Relaxed surfaces of Ni3ZnGa2 (P6/mmm)

Miller indices refer to the conventional cell with roughly a = 5.0 Å, c = 4.0 Å. A slab's termination, or an adsorbate's site, needn't be the most stable one. Unless it was free, the lattice is the bulk crystal's, which may come from another functional.

A (0001) slab (8 Ga, 12 Ni and 4 Zn atoms), relaxed in r2SCAN with the first 12 atoms held:
24
Lattice="4.9554 0 0 -2.4777 4.2915 0 0 0 27.6645" pbc="T T F"
Ga 2.478 1.43 10.9
Ga 0 2.861 10.9
Zn 0 0 12.855
Ni 2.478 0 12.855
Ni -1.239 2.146 12.855
Ni 1.239 2.146 12.855
Ga 2.478 1.43 14.81
Ga 0 2.861 14.81
Zn 0 0 16.765
Ni 2.478 0 16.765
Ni -1.239 2.146 16.765
Ni 1.239 2.146 16.765
Ga 2.478 1.43 6.98
Ga 0 2.861 6.98
Zn 0 0 8.885
Ni 2.478 0 8.944
Ni -1.239 2.146 8.944
Ni 1.239 2.146 8.944
Ga 2.478 1.43 18.723
Ga 0 2.861 18.723
Ni 2.478 0 20.62
Ni -1.239 2.146 20.62
Ni 1.239 2.146 20.62
Zn 0 0 20.778

A (0001) slab (8 Ga, 12 Ni and 4 Zn atoms), relaxed in r2SCAN:
24
Lattice="4.9554 0 0 -2.4777 4.2915 0 0 0 29.6195" pbc="T T F"
Ga 2.478 1.43 7.108
Zn 0 0 8.767
Ni -1.215 2.16 8.966
Ni 1.215 2.16 8.966
Ni 0 4.264 8.966
Ga 2.478 1.43 10.884
Ga 0 2.861 10.915
Zn 0 0 12.834
Ni 2.478 0.004 12.848
Ni 1.243 2.144 12.848
Ni 3.713 2.144 12.848
Ga 2.478 1.43 14.815
Ga 0 2.861 14.805
Zn 0 0 16.785
Ni -1.235 2.148 16.771
Ni 1.235 2.148 16.771
Ni 0 4.287 16.771
Ga 2.478 1.43 18.704
Ga 0 2.861 18.736
Ni 2.478 0.028 20.653
Ni 1.263 2.132 20.653
Ni 3.692 2.132 20.653
Zn 0 0 20.852
Ga 0 2.861 22.511

A (10-10) slab (8 Ga, 12 Ni and 4 Zn atoms), relaxed in r2SCAN with the first 12 atoms held:
24
Lattice="3.9099 0 0 0 4.9554 0 0 0 29.7154" pbc="T T F"
Ni 0 0 11.281
Zn 0 2.478 11.281
Ga 1.955 0 12.712
Ni 0 1.239 13.427
Ni 0 3.717 13.427
Ga 1.955 2.478 14.142
Zn 0 0 15.573
Ni 0 2.478 15.573
Ga 1.955 2.478 17.003
Ni 0 1.239 17.719
Ni 0 3.717 17.719
Ga 1.955 0 18.434
Zn 0 0 7.046
Ni 0 2.478 7.053
Ga 1.955 2.478 8.395
Ni 0 1.242 9.133
Ni 0 3.713 9.133
Ga 1.955 0 9.885
Zn 0 2.478 19.815
Ni 0 0 19.881
Ga 1.955 0 21.371
Ni 0 1.271 21.934
Ni 0 3.685 21.934
Ga 1.955 2.478 22.46

A (20-21) slab (12 Ga, 18 Ni and 6 Zn atoms), relaxed in r2SCAN:
36
Lattice="4.9554 0 0 2.4777 8.9199 0 0 0 24.0125" pbc="T T F"
Ga 4.954 0.26 7.038
Ni 1.271 2.323 7.439
Ni 3.685 2.322 7.439
Ni 2.479 6.935 7.395
Zn 4.956 7.131 7.388
Ga 2.479 4.386 7.607
Ga 4.955 3.745 8.859
Ni 3.74 5.805 9.11
Ni 6.172 5.804 9.108
Ni 4.955 1.333 9.217
Zn 2.477 1.272 9.255
Ga 2.478 7.814 9.604
Ga 4.956 7.169 10.778
Zn 2.478 4.773 10.977
Ni 4.956 4.775 11.028
Ni 1.219 0.296 11.108
Ni 3.736 0.295 11.106
Ga 4.954 2.37 11.432
Ga 2.479 1.719 12.581
Ni 1.258 3.793 12.905
Ni 3.697 3.794 12.907
Zn 2.477 8.235 13.036
Ni 4.955 8.234 12.985
Ga 4.955 5.84 13.235
Ga 2.478 5.195 14.409
Ni 2.478 2.756 14.795
Zn 4.956 2.817 14.757
Ni 3.739 7.205 14.904
Ni 6.171 7.204 14.903
Ga 2.478 0.344 15.154
Ga 2.476 8.622 16.406
Ni 1.206 1.766 16.573
Ni 3.748 1.767 16.574
Zn 4.955 5.878 16.625
Ni 2.476 6.074 16.617
Ga 2.479 3.829 16.975

A (30-31) slab (32 Ga, 48 Ni and 16 Zn atoms), relaxed in r2SCAN:
96
Lattice="4.9554 0 0 0 24.98 0 0 0 24.7272" pbc="T T F"
Zn 0 0.012 7.043
Ni 2.478 24.914 7.049
Ga 2.478 22.578 7.623
Ga 2.478 5.913 7.706
Ga 0 18.432 7.712
Ni 1.213 7.99 7.799
Ni 3.743 7.99 7.799
Ni 1.269 20.534 7.805
Ni 3.686 20.534 7.805
Ga 0 10.03 7.854
Ni 2.478 3.768 8.432
Zn 0 3.917 8.411
Ni 0 16.272 8.422
Zn 2.478 16.45 8.389
Ga 2.478 1.373 8.94
Ga 2.478 9.678 8.914
Ni 1.201 11.718 9.033
Ni 3.755 11.718 9.033
Ga 0 22.155 9.007
Ni 1.24 24.233 8.973
Ni 3.715 24.233 8.973
Ga 0 13.787 9.078
Zn 0 7.258 9.747
Ni 2.478 7.324 9.716
Ni 0 19.82 9.708
Zn 2.478 19.762 9.757
Ni 1.231 2.901 10.337
Ni 3.725 2.901 10.337
Ga 2.478 13.341 10.297
Ni 1.257 15.42 10.301
Ni 3.699 15.42 10.301
Ga 0 0.827 10.383
Ga 2.478 4.975 10.476
Ga 0 17.472 10.465
Zn 0 10.971 11.007
Ni 2.478 10.988 10.962
Ni 0 23.487 10.992
Zn 2.478 23.488 10.968
Ga 0 4.503 11.741
Ni 1.239 6.587 11.729
Ni 3.716 6.587 11.729
Ga 2.478 8.669 11.739
Ga 2.478 17.006 11.715
Ni 1.223 19.081 11.732
Ni 3.732 19.081 11.732
Ga 0 21.168 11.741
Zn 0 14.685 12.338
Ni 2.478 14.685 12.342
Ni 0 2.2 12.385
Zn 2.478 2.2 12.389
Ga 0 8.216 12.988
Ni 1.238 10.297 12.998
Ni 3.717 10.297 12.998
Ga 2.478 12.381 12.986
Ga 2.478 20.696 12.986
Ni 1.255 22.784 12.995
Ni 3.701 22.784 12.995
Ga 0 24.858 13.012
Zn 2.478 5.914 13.72
Ni 2.478 18.378 13.736
Ni 0 5.896 13.765
Zn 0 18.376 13.759
Ga 0 11.91 14.251
Ga 2.478 16.058 14.345
Ga 2.478 24.393 14.262
Ni 1.221 1.465 14.426
Ni 3.734 1.465 14.426
Ga 0 3.543 14.431
Ni 1.247 13.984 14.391
Ni 3.708 13.984 14.391
Ni 0 9.561 15.011
Zn 2.478 9.627 14.98
Ni 2.478 22.045 15.019
Zn 0 22.103 14.971
Ga 2.478 3.097 15.649
Ni 1.277 5.166 15.695
Ni 3.678 5.166 15.695
Ga 2.478 19.71 15.72
Ga 0 7.207 15.813
Ga 0 15.512 15.787
Ni 1.238 17.632 15.755
Ni 3.718 17.632 15.755
Zn 0 0.435 16.338
Ni 2.478 0.612 16.305
Zn 2.478 12.967 16.317
Ni 0 13.117 16.295
Ga 2.478 6.855 16.873
Ni 1.265 8.894 16.928
Ni 3.69 8.894 16.928
Ni 1.208 21.331 16.922
Ni 3.747 21.331 16.922
Ga 0 10.972 17.021
Ga 2.478 23.432 17.015
Ga 0 19.286 17.104
Zn 2.478 16.872 17.684
Ni 0 16.951 17.678
